Relaxed structures: P-6m2 MoC(11-20) on Fm-3m NiSi2(111)

6 cells of MoC(11-20) on 7 of NiSi2(111), with [1-10-3] along [2-31]; the film is strained by +2.9% and −0.2% in the plane and −0.9% along its normal. The learned potential PET-MAD placed the film on the substrate, for up to three pairs of terminations. DFT then relaxed up to 6 Å on each side of the interface, with the rest of the substrate held and the rest of the film rigid, and the same atoms of each slab alone.

The strained slab of P-6m2 MoC(11-20) alone (48 C and 48 Mo atoms), relaxed in r2SCAN+rVV10:
96
Lattice="-1.9002 9.8737 0 -7.6007 -6.5824 0 0 0 23.04" pbc="T T F"
Mo -7.419 -2.83 6.585
Mo -3.619 0.461 6.585
Mo -5.519 2.655 6.585
Mo -7.419 4.85 6.585
Mo -1.718 5.947 6.585
Mo -3.619 8.141 6.585
C -7.541 -4.857 6.673
C -3.741 -1.565 6.673
C -5.641 0.629 6.672
C -7.541 2.823 6.672
C -1.84 3.92 6.673
C -3.74 6.114 6.673
C -5.745 -3.303 7.917
C -7.645 -1.109 7.917
Mo -5.449 -1.119 7.925
C -1.945 -0.012 7.917
Mo -7.35 1.075 7.925
C -3.845 2.182 7.917
Mo -1.649 2.172 7.925
Mo -9.25 3.269 7.925
C -5.745 4.376 7.917
Mo -3.549 4.366 7.925
Mo -5.45 6.56 7.925
C -1.945 7.668 7.917
C -7.663 -4.965 9.373
Mo -7.347 -2.771 9.366
C -3.863 -1.673 9.373
C -5.763 0.521 9.373
Mo -3.547 0.521 9.366
C -7.663 2.715 9.373
Mo -5.447 2.715 9.366
C -1.962 3.812 9.373
Mo -7.347 4.909 9.366
C -3.863 6.006 9.373
Mo -1.646 6.006 9.366
Mo -3.547 8.2 9.366
C -5.766 -3.324 10.809
C -7.666 -1.13 10.809
Mo -5.454 -1.131 10.798
C -1.966 -0.032 10.809
Mo -7.354 1.063 10.798
C -3.866 2.162 10.809
Mo -1.654 2.16 10.798
Mo -9.254 3.257 10.798
C -5.766 4.356 10.809
Mo -3.554 4.354 10.798
Mo -5.454 6.548 10.798
C -1.966 7.647 10.809
C -7.669 -4.971 12.247
C -3.868 -1.68 12.247
C -5.769 0.514 12.247
C -7.669 2.708 12.247
C -1.968 3.805 12.247
C -3.868 6 12.247
Mo -7.354 -2.777 12.255
Mo -3.554 0.514 12.255
Mo -5.454 2.709 12.255
Mo -7.354 4.903 12.255
Mo -1.654 6 12.255
Mo -3.554 8.194 12.255
C -5.773 -3.329 13.676
C -7.673 -1.134 13.676
Mo -5.452 -1.128 13.675
C -1.973 -0.037 13.676
Mo -7.353 1.066 13.675
C -3.873 2.157 13.676
Mo -1.652 2.163 13.675
Mo -9.253 3.26 13.675
C -5.773 4.351 13.676
Mo -3.552 4.357 13.675
Mo -5.452 6.551 13.675
C -1.973 7.642 13.676
C -7.642 -4.946 15.142
Mo -7.344 -2.765 15.139
C -3.842 -1.655 15.142
C -5.742 0.539 15.142
Mo -3.543 0.526 15.139
C -7.642 2.733 15.142
Mo -5.443 2.72 15.139
C -1.942 3.831 15.142
Mo -7.344 4.914 15.139
C -3.842 6.025 15.142
Mo -1.643 6.011 15.139
Mo -3.543 8.206 15.139
C -5.638 -3.212 16.362
C -7.538 -1.018 16.362
C -1.837 0.079 16.362
C -3.737 2.273 16.362
C -5.638 4.467 16.362
C -1.837 7.758 16.362
Mo -5.522 -1.181 16.463
Mo -7.423 1.013 16.463
Mo -1.722 2.11 16.463
Mo -9.323 3.208 16.463
Mo -3.622 4.305 16.463
Mo -5.522 6.499 16.463
